Relaxed surfaces of NbO2 (P42/mnm)

Miller indices refer to the conventional cell with roughly a = 5.0 Å, c = 2.9 Å. A slab's termination, or an adsorbate's site, needn't be the most stable one. Unless it was free, the lattice is the bulk crystal's, which may come from another functional.

A (110) slab with H added as an adsorbate (1 H, 18 Nb and 36 O atoms), relaxed in RPBE with the first 33 atoms held:
55
Lattice="2.9279 7.0688 0 -8.7837 0 0 0 0 24.8353" pbc="T T F"
O -5.856 0 6.3
O -2.928 0 6.3
O 0 0 6.3
O -7.32 2.106 7.402
O -4.392 2.106 7.402
O -1.464 2.106 7.402
O -4.392 4.962 7.402
O -1.464 4.962 7.402
O 1.464 4.962 7.402
Nb -7.32 0 7.511
Nb -4.392 0 7.511
Nb -1.464 0 7.511
Nb -5.856 3.534 7.756
Nb -2.928 3.534 7.756
Nb 0 3.534 7.756
O -5.856 0 9.028
O -2.928 0 9.028
O 0 0 9.028
O -5.856 3.534 9.636
O -2.928 3.534 9.636
O 0 3.534 9.636
Nb -5.856 0 11.168
Nb -2.928 0 11.168
Nb 0 0 11.168
O -7.32 1.501 11.168
O -4.392 1.501 11.168
O -1.464 1.501 11.168
Nb -4.392 3.534 11.168
Nb -1.464 3.534 11.168
Nb 1.464 3.534 11.168
O -4.392 5.567 11.168
O -1.464 5.567 11.168
O 1.464 5.567 11.168
O -0.045 3.504 12.648
O -2.966 3.547 12.679
O -5.84 3.559 12.678
O -8.766 0.029 13.27
O -2.907 0.007 13.256
O -2.895 7.051 13.283
Nb -5.772 3.547 14.568
Nb -3.026 3.519 14.565
Nb -1.416 0.218 14.733
O -1.469 2.198 14.747
Nb 0.271 3.628 14.716
Nb -7.268 0.034 14.809
O -4.347 2.027 14.826
O -7.261 2.07 14.761
O -1.44 4.895 14.775
O 1.545 5.09 14.797
Nb -1.414 6.918 14.777
O -4.337 5.031 14.86
O -2.874 -0.001 15.954
O 0.017 0.114 15.972
O -2.869 7.037 15.999
H -0.02 3.423 16.494

A (110) slab with S added as an adsorbate (18 Nb, 36 O and 1 S atoms), relaxed in RPBE with the first 33 atoms held:
55
Lattice="2.9279 7.0688 0 -8.7837 0 0 0 0 24.8353" pbc="T T F"
O -5.856 0 6.3
O -2.928 0 6.3
O 0 0 6.3
O -7.32 2.106 7.402
O -4.392 2.106 7.402
O -1.464 2.106 7.402
O -4.392 4.962 7.402
O -1.464 4.962 7.402
O 1.464 4.962 7.402
Nb -7.32 0 7.511
Nb -4.392 0 7.511
Nb -1.464 0 7.511
Nb -5.856 3.534 7.756
Nb -2.928 3.534 7.756
Nb 0 3.534 7.756
O -5.856 0 9.028
O -2.928 0 9.028
O 0 0 9.028
O -5.856 3.534 9.636
O -2.928 3.534 9.636
O 0 3.534 9.636
Nb -5.856 0 11.168
Nb -2.928 0 11.168
Nb 0 0 11.168
O -7.32 1.501 11.168
O -4.392 1.501 11.168
O -1.464 1.501 11.168
Nb -4.392 3.534 11.168
Nb -1.464 3.534 11.168
Nb 1.464 3.534 11.168
O -4.392 5.567 11.168
O -1.464 5.567 11.168
O 1.464 5.567 11.168
O -0.003 3.53 12.529
O -5.839 3.546 12.681
O -2.93 3.528 12.678
O -5.882 0.042 13.283
O -5.858 7.047 13.259
O -0.003 7.05 13.251
Nb -2.958 3.52 14.574
Nb -5.748 3.571 14.562
O -1.512 1.997 14.717
O -1.499 5.009 14.701
Nb 1.433 6.935 14.714
Nb -7.352 0.161 14.799
O -4.427 2.058 14.837
O -7.312 2.198 14.836
O 1.468 4.879 14.831
O -4.406 5.038 14.833
Nb -1.501 7.03 14.785
Nb -0.205 3.491 15.158
O -5.884 0.029 15.996
O -0.039 0.033 15.957
O -0.01 6.993 15.951
S -0.382 3.52 17.336

A (110) slab with S added as an adsorbate (18 Nb, 36 O and 1 S atoms), relaxed in RPBE with the first 33 atoms held:
55
Lattice="2.9279 7.0688 0 -8.7837 0 0 0 0 24.8353" pbc="T T F"
O -5.856 0 6.3
O -2.928 0 6.3
O 0 0 6.3
O -7.32 2.106 7.402
O -4.392 2.106 7.402
O -1.464 2.106 7.402
O -4.392 4.962 7.402
O -1.464 4.962 7.402
O 1.464 4.962 7.402
Nb -7.32 0 7.511
Nb -4.392 0 7.511
Nb -1.464 0 7.511
Nb -5.856 3.534 7.756
Nb -2.928 3.534 7.756
Nb 0 3.534 7.756
O -5.856 0 9.028
O -2.928 0 9.028
O 0 0 9.028
O -5.856 3.534 9.636
O -2.928 3.534 9.636
O 0 3.534 9.636
Nb -5.856 0 11.168
Nb -2.928 0 11.168
Nb 0 0 11.168
O -7.32 1.501 11.168
O -4.392 1.501 11.168
O -1.464 1.501 11.168
Nb -4.392 3.534 11.168
Nb -1.464 3.534 11.168
Nb 1.464 3.534 11.168
O -4.392 5.567 11.168
O -1.464 5.567 11.168
O 1.464 5.567 11.168
O -5.856 3.534 12.698
O -2.889 3.531 12.663
O -0.039 3.538 12.663
O -2.928 0 13.19
O -5.897 0.115 13.245
O -5.814 6.954 13.245
O -1.446 1.922 14.396
O -1.482 5.147 14.396
Nb -5.856 3.534 14.58
Nb -1.463 0.036 14.671
Nb -2.796 3.54 14.716
Nb -0.132 3.529 14.716
Nb -1.465 7.033 14.671
Nb -7.32 0 14.807
O -7.309 2.13 14.828
O -4.403 4.938 14.828
O -4.418 2.188 14.879
O 1.49 4.881 14.879
O -2.928 0 15.883
O -0.031 0.019 15.947
O -2.897 7.05 15.947
S -1.464 3.534 16.758

A (110) slab (18 Nb and 36 O atoms), relaxed in RPBE with the first 33 atoms held:
54
Lattice="2.9279 7.0688 0 -8.7837 0 0 0 0 24.8353" pbc="T T F"
O -5.856 0 6.3
O -2.928 0 6.3
O 0 0 6.3
O -7.32 2.106 7.402
O -4.392 2.106 7.402
O -1.464 2.106 7.402
O -4.392 4.962 7.402
O -1.464 4.962 7.402
O 1.464 4.962 7.402
Nb -7.32 0 7.511
Nb -4.392 0 7.511
Nb -1.464 0 7.511
Nb -5.856 3.534 7.756
Nb -2.928 3.534 7.756
Nb 0 3.534 7.756
O -5.856 0 9.028
O -2.928 0 9.028
O 0 0 9.028
O -5.856 3.534 9.636
O -2.928 3.534 9.636
O 0 3.534 9.636
Nb -5.856 0 11.168
Nb -2.928 0 11.168
Nb 0 0 11.168
O -7.32 1.501 11.168
O -4.392 1.501 11.168
O -1.464 1.501 11.168
Nb -4.392 3.534 11.168
Nb -1.464 3.534 11.168
Nb 1.464 3.534 11.168
O -4.392 5.567 11.168
O -1.464 5.567 11.168
O 1.464 5.567 11.168
O -5.856 3.534 12.715
O -2.922 3.532 12.701
O -0.006 3.537 12.701
O -5.857 0.026 13.304
O -2.928 0 13.307
O -5.855 7.043 13.304
Nb -5.856 3.534 14.587
Nb -2.824 3.548 14.585
Nb -0.104 3.52 14.585
Nb -7.32 0 14.81
Nb -4.389 0.054 14.822
Nb 1.461 7.015 14.822
O -1.467 2.023 14.871
O -7.318 2.133 14.905
O -4.394 4.936 14.905
O -1.461 5.046 14.871
O -4.393 2.172 14.952
O 1.465 4.896 14.952
O -5.862 0.032 16.028
O -2.928 0 16.035
O -5.85 7.036 16.028

A (110) slab with S added as an adsorbate (18 Nb, 36 O and 1 S atoms), relaxed in RPBE with the first 33 atoms held:
55
Lattice="2.9279 7.0688 0 -8.7837 0 0 0 0 24.8353" pbc="T T F"
O -5.856 0 6.3
O -2.928 0 6.3
O 0 0 6.3
O -7.32 2.106 7.402
O -4.392 2.106 7.402
O -1.464 2.106 7.402
O -4.392 4.962 7.402
O -1.464 4.962 7.402
O 1.464 4.962 7.402
Nb -7.32 0 7.511
Nb -4.392 0 7.511
Nb -1.464 0 7.511
Nb -5.856 3.534 7.756
Nb -2.928 3.534 7.756
Nb 0 3.534 7.756
O -5.856 0 9.028
O -2.928 0 9.028
O 0 0 9.028
O -5.856 3.534 9.636
O -2.928 3.534 9.636
O 0 3.534 9.636
Nb -5.856 0 11.168
Nb -2.928 0 11.168
Nb 0 0 11.168
O -7.32 1.501 11.168
O -4.392 1.501 11.168
O -1.464 1.501 11.168
Nb -4.392 3.534 11.168
Nb -1.464 3.534 11.168
Nb 1.464 3.534 11.168
O -4.392 5.567 11.168
O -1.464 5.567 11.168
O 1.464 5.567 11.168
O -5.856 3.534 12.554
O -2.938 3.513 12.69
O 0.01 3.556 12.69
O -0.023 0.049 13.24
O -2.904 7.02 13.241
O -2.927 0 13.262
Nb -3.069 3.493 14.582
Nb 0.145 3.573 14.581
O -4.364 1.999 14.7
O -7.358 2.052 14.664
O -4.349 5.017 14.665
O 1.44 5.066 14.698
Nb -4.392 7.067 14.712
Nb -1.463 0.11 14.767
Nb -1.463 6.958 14.768
O -1.455 2.204 14.892
O -1.468 4.862 14.893
Nb -5.852 3.533 15.042
O -8.772 0.019 15.942
O -2.937 7.049 15.941
O 0.001 7.067 15.968
S -5.853 3.536 17.235

A (110) slab (18 Nb and 36 O atoms), relaxed in RPBE with the first 33 atoms held:
54
Lattice="2.9279 7.0688 0 -8.7837 0 0 0 0 24.8353" pbc="T T F"
O -5.856 0 6.3
O -2.928 0 6.3
O 0 0 6.3
O -7.32 2.106 7.402
O -4.392 2.106 7.402
O -1.464 2.106 7.402
O -4.392 4.962 7.402
O -1.464 4.962 7.402
O 1.464 4.962 7.402
Nb -7.32 0 7.511
Nb -4.392 0 7.511
Nb -1.464 0 7.511
Nb -5.856 3.534 7.756
Nb -2.928 3.534 7.756
Nb 0 3.534 7.756
O -5.856 0 9.028
O -2.928 0 9.028
O 0 0 9.028
O -5.856 3.534 9.636
O -2.928 3.534 9.636
O 0 3.534 9.636
Nb -5.856 0 11.168
Nb -2.928 0 11.168
Nb 0 0 11.168
O -7.32 1.501 11.168
O -4.392 1.501 11.168
O -1.464 1.501 11.168
Nb -4.392 3.534 11.168
Nb -1.464 3.534 11.168
Nb 1.464 3.534 11.168
O -4.392 5.567 11.168
O -1.464 5.567 11.168
O 1.464 5.567 11.168
O -5.856 3.534 12.696
O -2.944 3.527 12.713
O 0.016 3.542 12.714
O -2.928 0 13.295
O -0.003 0.031 13.304
O -2.925 7.04 13.304
Nb -5.854 3.534 14.578
Nb -3.054 3.502 14.591
Nb 0.125 3.567 14.591
Nb -7.32 0.001 14.83
Nb -1.464 0.107 14.801
Nb -1.466 6.963 14.801
O -4.402 2.028 14.865
O -7.322 2.077 14.882
O -1.459 2.207 14.912
O -1.469 4.861 14.912
O -4.39 4.994 14.88
O 1.475 5.039 14.866
O -2.928 0 16.011
O -0.01 0.052 16.029
O -2.919 7.017 16.029
